Relaxed structures: R-3c Al2O3(01-12) on Pnma SrCaGe(100)

2 cells of Al2O3(01-12) on 1 of SrCaGe(100), with [01-1-1] along [010]; the film is strained by −3.8% and −4.0% in the plane and +3.6% along its normal. The learned potential PET-MAD placed the film on the substrate, for up to three pairs of terminations. DFT then relaxed up to 6 Å on each side of the interface, with the rest of the substrate held and the rest of the film rigid, and the same atoms of each slab alone.

The interface (40 Al, 12 Ca, 12 Ge, 60 O and 12 Sr atoms), relaxed in r2SCAN+rVV10:
136
Lattice="4.9227 0 0 0 9.1155 0 0 0 56" pbc="T T F"
Sr 1.231 7.435 7.106
Ca 1.227 3.66 7.748
Ge 3.691 5.596 8.331
Ge 1.231 0.964 8.947
Ca 3.695 8.568 9.511
Sr 3.694 2.925 10.466
Sr 1.232 6.218 10.849
Ca 1.23 0.674 11.929
Ge 3.692 8.149 12.554
Ge 1.231 3.591 12.827
Ca 3.692 5.234 13.518
Sr 3.692 1.632 14.539
Sr 1.231 7.484 14.887
Ca 1.231 3.881 15.908
Ge 3.692 5.525 16.599
Ge 1.231 0.967 16.871
Ca 3.692 8.439 17.563
Sr 3.692 2.926 18.583
Sr 1.231 6.189 18.932
Ca 1.231 0.677 19.952
Ge 3.692 8.149 20.643
Ge 1.231 3.591 20.916
Ca 3.692 5.234 21.607
Sr 3.692 1.632 22.628
Sr 1.231 7.484 22.976
Ca 1.231 3.881 23.997
Ge 3.692 5.525 24.688
Ge 1.231 0.967 24.96
Ca 3.698 8.389 25.622
Sr 3.704 2.892 26.624
Sr 1.261 6.073 27.258
Ca 1.244 0.504 28.03
Ge 3.697 8.178 28.541
Ge 1.249 3.587 29.488
Sr 3.715 1.82 30.158
Ca 3.806 5.826 30.169
O 0.187 0.877 32.244
Al 1.055 2.484 32.201
O 0.123 5.444 32.212
O 2.658 6.211 32.249
O 2.663 1.636 32.315
Al 3.525 0.164 32.745
Al 1.046 6.842 32.729
Al 3.489 4.747 32.808
O 4.53 3.276 33.289
O 2.057 3.785 33.298
O 4.553 7.836 33.323
O 2.079 8.332 33.321
Al 0.716 0.192 34.081
Al 3.083 2.385 34.095
Al 3.158 6.986 34.146
Al 0.689 4.572 34.159
O 3.898 0.809 34.504
O 3.899 5.372 34.528
O 1.436 6.212 34.499
O 1.463 1.689 34.592
O 0.617 8.523 35.836
O 3.09 3.096 35.854
O 0.622 3.963 35.878
O 3.078 7.651 35.852
Al 3.856 0.128 36.211
Al 1.395 2.365 36.236
Al 3.842 4.669 36.242
Al 1.375 6.943 36.213
O 2.458 0.977 37.012
O 4.908 1.512 37.001
O 2.441 5.546 36.988
O 4.902 6.072 36.987
Al 1.046 0.121 37.757
Al 3.506 2.375 37.76
Al 1.046 4.679 37.757
Al 3.506 6.933 37.76
O 1.8 3.083 38.101
O 4.262 3.969 38.102
O 1.8 7.64 38.101
O 4.262 8.527 38.102
O 0.968 0.809 39.477
O 3.431 1.686 39.475
O 0.968 5.366 39.477
O 3.431 6.244 39.475
Al 4.19 0.096 39.817
Al 1.728 2.401 39.82
Al 4.19 4.654 39.817
Al 1.728 6.958 39.82
O 0.326 3.263 40.584
O 2.787 3.795 40.584
O 0.326 7.821 40.584
O 2.787 8.353 40.584
Al 1.384 0.096 41.356
Al 3.846 2.4 41.354
Al 1.384 4.654 41.356
Al 3.846 6.958 41.354
O 4.601 0.804 41.698
O 2.139 1.69 41.699
O 4.601 5.361 41.698
O 2.139 6.248 41.699
O 3.769 3.087 43.074
O 1.309 3.965 43.072
O 3.769 7.645 43.074
O 1.309 8.523 43.072
Al 4.528 0.122 43.417
Al 2.068 2.375 43.414
Al 4.528 4.679 43.417
Al 2.068 6.933 43.414
O 3.127 0.984 44.18
O 0.665 1.516 44.18
O 3.127 5.542 44.18
O 0.665 6.074 44.18
Al 1.725 0.121 44.95
Al 1.725 4.678 44.95
Al 4.185 2.379 44.95
Al 4.185 6.936 44.95
O 2.484 3.09 45.313
O 0.023 3.967 45.311
O 2.484 7.648 45.313
O 0.023 8.525 45.311
O 1.675 0.809 46.64
O 4.136 1.69 46.641
O 1.675 5.367 46.64
O 4.136 6.248 46.641
Al 4.875 0.084 47.051
Al 2.414 2.416 47.052
Al 4.875 4.642 47.051
Al 2.414 6.974 47.052
O 1.014 3.264 47.852
O 3.475 3.793 47.85
O 1.014 7.821 47.852
O 3.475 8.351 47.85
Al 2.051 0.227 48.441
Al 4.513 2.274 48.442
Al 2.051 4.784 48.441
Al 4.513 6.832 48.442
O 0.432 0.808 48.864
O 2.893 1.692 48.863
O 0.432 5.366 48.864
O 2.893 6.249 48.863

The strained slab of R-3c Al2O3(01-12) alone (40 Al and 60 O atoms), relaxed in r2SCAN+rVV10:
100
Lattice="4.9227 0 0 0 9.1155 0 0 0 30.24" pbc="T T F"
O 0.238 0.801 6.847
O 2.699 1.685 6.847
O 0.237 5.359 6.847
O 2.699 6.243 6.847
Al 3.537 0.216 7.262
Al 1.076 2.27 7.262
Al 3.537 4.774 7.262
Al 1.076 6.828 7.262
O 4.575 3.257 7.86
O 2.113 3.787 7.859
O 4.575 7.815 7.86
O 2.113 8.345 7.859
Al 0.711 0.08 8.653
Al 3.172 2.406 8.653
Al 0.711 4.638 8.653
Al 3.172 6.964 8.653
O 3.911 0.802 9.064
O 1.449 1.685 9.064
O 3.911 5.359 9.064
O 1.449 6.243 9.064
O 3.105 3.084 10.391
O 0.644 3.961 10.391
O 3.105 7.641 10.39
O 0.644 8.519 10.391
Al 3.866 0.113 10.759
Al 1.405 2.373 10.759
Al 3.866 4.671 10.759
Al 1.405 6.931 10.759
O 2.464 0.978 11.526
O 0.003 1.509 11.526
O 2.464 5.536 11.526
O 0.003 6.066 11.526
Al 1.063 0.117 12.285
Al 3.524 2.37 12.288
Al 1.063 4.675 12.285
Al 3.524 6.928 12.288
O 1.818 3.078 12.63
O 4.279 3.965 12.63
O 1.818 7.636 12.63
O 4.279 8.522 12.63
O 0.986 0.804 14.006
O 3.449 1.682 14.004
O 0.986 5.362 14.006
O 3.449 6.239 14.004
Al 4.208 0.092 14.346
Al 1.745 2.396 14.348
Al 4.208 4.649 14.346
Al 1.745 6.954 14.348
O 0.344 3.259 15.112
O 2.804 3.791 15.112
O 0.344 7.816 15.112
O 2.804 8.348 15.112
Al 1.402 0.091 15.885
Al 3.864 2.396 15.882
Al 1.402 4.649 15.885
Al 3.864 6.954 15.882
O 4.618 0.799 16.227
O 2.157 1.686 16.227
O 4.618 5.357 16.227
O 2.157 6.243 16.227
O 3.787 3.083 17.602
O 1.327 3.961 17.601
O 3.787 7.641 17.602
O 1.327 8.518 17.601
Al 4.546 0.117 17.945
Al 2.086 2.37 17.943
Al 4.546 4.675 17.945
Al 2.086 6.928 17.943
O 3.144 0.98 18.709
O 0.682 1.512 18.709
O 3.144 5.538 18.709
O 0.682 6.069 18.709
Al 1.742 0.116 19.479
Al 4.202 2.374 19.479
Al 1.742 4.674 19.479
Al 4.202 6.932 19.479
O 2.502 3.086 19.842
O 0.041 3.963 19.84
O 2.502 7.644 19.842
O 0.041 8.52 19.84
O 1.692 0.805 21.169
O 4.154 1.685 21.17
O 1.692 5.363 21.169
O 4.154 6.243 21.17
Al 4.893 0.079 21.58
Al 2.432 2.412 21.58
Al 4.893 4.637 21.58
Al 2.432 6.97 21.58
O 1.031 3.259 22.381
O 3.492 3.789 22.379
O 1.031 7.817 22.381
O 3.492 8.346 22.379
Al 2.069 0.222 22.97
Al 4.53 2.269 22.971
Al 2.069 4.78 22.97
Al 4.53 6.827 22.971
O 0.45 0.804 23.393
O 2.911 1.687 23.392
O 0.45 5.362 23.393
O 2.911 6.245 23.392
